Relaxed structures: F-43m GaP(111)B on P63mc PbI2(0001) [4H polytype]

4 cells of GaP(111)B on 3 of PbI2(0001), with [1-10] along [1-100]; the film is strained by +3.0% and +3.0% in the plane and −1.2% along its normal. The learned potential PET-MAD placed the film on the substrate, for up to three pairs of terminations. DFT then relaxed up to 6 Å on each side of the interface, with the rest of the substrate held and the rest of the film rigid, and the same atoms of each slab alone.

The interface (32 Ga, 24 I, 32 P and 12 Pb atoms), relaxed in r2SCAN+rVV10:
100
Lattice="0 7.915 0 -6.8545 -3.9575 0 0 0 64" pbc="T T F"
I -4.572 2.634 6.599
I -0.002 2.634 6.599
I -2.287 6.591 6.599
Pb -2.286 1.314 8.484
Pb -4.57 5.272 8.484
Pb -0.001 5.272 8.484
I -4.574 -0.005 10.361
I -2.289 3.953 10.361
I -0.004 7.91 10.361
I -4.57 -2.638 13.69
I -2.285 1.319 13.69
I 0 5.277 13.69
Pb -2.285 -1.319 15.572
Pb -4.57 2.638 15.572
Pb 0 2.638 15.572
I -4.57 0 17.453
I 0 0 17.453
I -2.285 3.958 17.453
I -2.285 -1.319 20.751
I -4.57 2.638 20.751
I 0 2.638 20.751
Pb -4.57 -2.638 22.633
Pb -2.285 1.319 22.633
Pb 0 5.277 22.633
I -4.57 0 24.514
I 0 0 24.514
I -2.285 3.958 24.514
I -2.283 -1.279 27.82
I -4.547 2.645 27.82
I -0.032 2.63 27.82
Pb -4.66 -0.055 29.692
Pb -6.753 3.929 29.703
Pb -2.301 4.082 29.702
I -2.29 1.326 31.495
I -4.567 -2.622 31.622
I -6.849 1.326 31.627
Ga -2.314 1.277 34.389
P -4.588 5.248 35.37
P -1.234 -0.562 35.516
P -4.443 1.29 35.519
P -1.246 3.122 35.512
Ga -0.024 5.239 35.931
Ga -6.732 -2.674 36.37
Ga -3.515 -0.81 36.374
Ga -3.522 3.388 36.371
P -0.018 5.245 38.441
P -3.448 -0.694 38.703
P -0.013 1.29 38.699
P -3.448 3.274 38.7
Ga -5.74 -0.671 39.367
Ga -2.302 1.291 39.385
Ga -5.74 3.252 39.368
Ga -2.28 5.247 39.367
P -5.723 -0.679 41.735
P -2.296 1.3 41.735
P -5.723 3.279 41.735
P -2.296 5.257 41.735
Ga -4.579 1.299 42.48
Ga -1.152 3.278 42.48
Ga -4.579 5.256 42.48
Ga -1.152 7.235 42.48
P -4.58 1.3 44.836
P -1.153 3.279 44.836
P -4.58 5.257 44.836
P -1.153 7.236 44.836
Ga -3.437 -0.68 45.581
Ga -0.01 1.299 45.581
Ga -3.437 3.278 45.581
Ga -0.01 5.256 45.581
P -3.438 -0.679 47.937
P -0.011 1.3 47.937
P -3.438 3.279 47.937
P -0.011 5.257 47.937
Ga -5.722 -0.68 48.681
Ga -2.295 1.299 48.681
Ga -5.722 3.278 48.681
Ga -2.295 5.256 48.681
P -5.723 -0.679 51.038
P -2.296 1.3 51.038
P -5.723 3.279 51.038
P -2.296 5.257 51.038
Ga -4.579 1.299 51.782
Ga -1.152 3.278 51.782
Ga -4.579 5.256 51.782
Ga -1.152 7.235 51.782
P -4.583 1.302 54.135
P -1.153 3.277 54.13
P -4.584 5.251 54.135
P -1.15 7.234 54.134
Ga -3.438 -0.681 54.837
Ga -0.009 1.292 54.911
Ga -3.443 3.276 54.912
Ga -0.008 5.26 54.909
P -3.443 -0.685 57.249
P -6.776 -2.828 57.309
P -6.776 1.458 57.306
P -3.633 3.273 57.31
Ga -5.893 -0.685 57.398
Ga -2.218 1.439 57.398
Ga -2.217 5.107 57.399

The strained slab of F-43m GaP(111)B alone (32 Ga and 32 P atoms), relaxed in r2SCAN+rVV10:
64
Lattice="0 7.915 0 -6.8545 -3.9575 0 0 0 36" pbc="T T F"
Ga -5.747 -0.71 6.497
P -1.169 7.22 7.417
P -4.663 -2.559 7.631
P -4.674 1.149 7.626
P -1.035 3.262 7.631
Ga -3.459 3.253 8.027
Ga -3.296 -0.701 8.444
Ga -0.105 1.146 8.448
Ga -0.109 5.375 8.444
P -3.456 3.257 10.534
P -3.45 -0.698 10.777
P -0.03 1.277 10.782
P -0.029 5.242 10.777
Ga -2.322 1.298 11.45
Ga -5.719 3.259 11.45
Ga -5.739 -0.698 11.463
Ga -2.322 5.222 11.45
P -5.738 -0.697 13.818
P -2.31 1.281 13.818
P -5.738 3.26 13.818
P -2.31 5.239 13.818
Ga -4.594 1.281 14.563
Ga -1.167 3.259 14.563
Ga -4.594 5.238 14.563
Ga -1.167 7.217 14.563
P -4.595 1.282 16.919
P -1.168 3.26 16.919
P -4.595 5.239 16.919
P -1.168 7.218 16.919
Ga -3.452 -0.698 17.663
Ga -0.025 1.281 17.663
Ga -3.452 3.259 17.663
Ga -0.025 5.238 17.663
P -3.453 -0.697 20.02
P -0.025 1.282 20.02
P -3.453 3.26 20.02
P -0.025 5.239 20.02
Ga -5.737 -0.698 20.764
Ga -2.309 1.281 20.764
Ga -5.737 3.259 20.764
Ga -2.309 5.238 20.764
P -5.738 -0.697 23.12
P -2.31 1.281 23.12
P -5.738 3.26 23.12
P -2.31 5.239 23.12
Ga -4.594 1.281 23.865
Ga -1.167 3.259 23.865
Ga -4.594 5.238 23.865
Ga -1.167 7.217 23.865
P -4.598 1.284 26.217
P -1.168 3.259 26.213
P -4.599 5.232 26.218
P -1.165 7.215 26.217
Ga -3.453 -0.699 26.919
Ga -0.024 1.273 26.994
Ga -3.458 3.258 26.995
Ga -0.022 5.242 26.992
P -3.458 -0.704 29.332
P -6.791 -2.846 29.392
P -6.791 1.439 29.388
P -3.647 3.255 29.392
Ga -5.907 -0.703 29.481
Ga -2.233 1.421 29.481
Ga -2.231 5.088 29.482

The interface (32 Ga, 24 I, 32 P and 12 Pb atoms), relaxed in r2SCAN+rVV10:
100
Lattice="0 7.915 0 -6.8545 -3.9575 0 0 0 67.2" pbc="T T F"
I -4.572 2.634 7.442
I -0.002 2.634 7.442
I -2.287 6.591 7.442
Pb -2.286 1.314 9.328
Pb -4.57 5.272 9.328
Pb -0.001 5.272 9.328
I -4.574 -0.005 11.205
I -2.289 3.953 11.205
I -0.004 7.91 11.205
I -4.57 -2.638 14.533
I -2.285 1.319 14.533
I 0 5.277 14.533
Pb -2.285 -1.319 16.416
Pb -4.57 2.638 16.416
Pb 0 2.638 16.416
I -4.57 0 18.296
I 0 0 18.296
I -2.285 3.958 18.296
I -2.285 -1.319 21.594
I -4.57 2.638 21.594
I 0 2.638 21.594
Pb -4.57 -2.638 23.476
Pb -2.285 1.319 23.476
Pb 0 5.277 23.476
I -4.57 0 25.357
I 0 0 25.357
I -2.285 3.958 25.357
I -4.606 -2.63 28.69
I -6.844 1.328 28.689
I -2.293 1.292 28.69
Pb -4.57 2.647 30.569
Pb -0.027 2.637 30.572
Pb -2.288 6.576 30.568
I -4.575 -0.005 32.395
I -0.01 7.906 32.393
I -2.293 3.951 32.547
P -5.708 -1.942 35.518
P -2.367 -0.019 35.519
P -5.717 1.913 35.519
Ga -4.596 -0.013 36.474
Ga -0.907 1.509 36.464
Ga -5.122 3.942 36.463
Ga -0.907 6.377 36.468
P -4.594 -0.01 38.816
P -1.185 1.998 38.755
P -4.56 3.946 38.754
P -1.188 5.89 38.757
Ga -3.463 -1.976 39.511
Ga -0.026 -0.014 39.5
Ga -3.46 1.955 39.511
Ga -0.007 3.945 39.511
P -3.448 -1.983 41.871
P -0.021 -0.004 41.871
P -3.448 1.974 41.871
P -0.021 3.953 41.871
Ga -5.732 -1.984 42.616
Ga -2.305 -0.005 42.616
Ga -5.732 1.974 42.616
Ga -2.305 3.952 42.616
P -5.733 -1.983 44.972
P -2.306 -0.004 44.972
P -5.733 1.974 44.972
P -2.306 3.953 44.972
Ga -4.59 -0.005 45.717
Ga -1.163 1.974 45.717
Ga -4.59 3.952 45.717
Ga -1.163 5.931 45.717
P -4.591 -0.004 48.073
P -1.163 1.974 48.073
P -4.591 3.953 48.073
P -1.163 5.932 48.073
Ga -3.447 -1.984 48.817
Ga -0.02 -0.005 48.817
Ga -3.447 1.974 48.817
Ga -0.02 3.952 48.817
P -3.448 -1.983 51.174
P -0.021 -0.004 51.174
P -3.448 1.974 51.174
P -0.021 3.953 51.174
Ga -5.732 -1.984 51.918
Ga -2.305 -0.005 51.918
Ga -5.732 1.974 51.918
Ga -2.305 3.952 51.918
P -5.739 -1.972 54.246
P -2.282 -0.039 54.291
P -5.795 1.977 54.292
P -2.28 4.005 54.291
Ga -4.582 0.01 54.893
Ga -1.176 1.98 54.916
Ga -4.579 3.952 54.906
Ga -1.171 5.941 55.324
P -4.576 0.004 57.232
P -1.175 1.95 57.257
P -4.584 3.936 57.27
Ga -3.448 1.968 57.47
P -1.158 5.915 57.846
Ga -6.745 -3.755 58.289
Ga -3.708 -1.997 58.275
Ga -6.744 -0.236 58.266
P -5.746 -1.977 59.733

The strained slab of F-43m GaP(111)B alone (32 Ga and 32 P atoms), relaxed in r2SCAN+rVV10:
64
Lattice="0 7.915 0 -6.8545 -3.9575 0 0 0 38.4" pbc="T T F"
P -5.72 -1.955 7.104
P -2.374 -0.031 7.109
P -5.726 1.904 7.109
Ga -4.606 -0.026 8.068
Ga -0.917 1.498 8.058
Ga -5.131 3.931 8.058
Ga -0.916 6.365 8.062
P -4.604 -0.022 10.411
P -1.194 1.987 10.351
P -4.568 3.935 10.351
P -1.197 5.878 10.354
Ga -3.472 -1.986 11.108
Ga -3.47 1.941 11.108
Ga -0.015 3.933 11.108
Ga -0.035 7.89 11.097
P -3.458 1.959 13.468
P -0.031 3.937 13.468
P -3.458 5.916 13.468
P -0.031 7.895 13.468
Ga -5.742 -2 14.213
Ga -2.315 -0.021 14.213
Ga -5.742 1.958 14.213
Ga -2.315 3.937 14.213
P -5.743 -1.999 16.569
P -2.316 -0.02 16.569
P -5.743 1.959 16.569
P -2.316 3.937 16.569
Ga -4.6 -0.021 17.314
Ga -1.173 1.958 17.314
Ga -4.6 3.936 17.314
Ga -1.173 5.915 17.314
P -4.601 -0.02 19.67
P -1.173 1.959 19.67
P -4.601 3.937 19.67
P -1.173 5.916 19.67
Ga -3.457 1.958 20.414
Ga -0.03 3.937 20.414
Ga -3.457 5.915 20.414
Ga -0.03 7.894 20.414
P -3.458 1.959 22.771
P -0.031 3.937 22.771
P -3.458 5.916 22.771
P -0.031 7.895 22.771
Ga -5.742 -2 23.515
Ga -2.315 -0.021 23.515
Ga -5.742 1.958 23.515
Ga -2.315 3.937 23.515
P -5.749 -1.988 25.843
P -2.292 -0.055 25.888
P -5.805 1.961 25.889
P -2.289 3.989 25.888
Ga -4.592 -0.006 26.49
Ga -1.186 1.964 26.512
Ga -4.589 3.936 26.503
Ga -1.181 5.925 26.921
P -4.586 -0.012 28.829
P -1.185 1.934 28.854
P -4.594 3.92 28.867
Ga -3.458 1.952 29.067
P -1.168 5.9 29.443
Ga -6.755 -3.771 29.886
Ga -3.718 -2.013 29.872
Ga -6.754 -0.252 29.863
P -5.756 -1.993 31.329
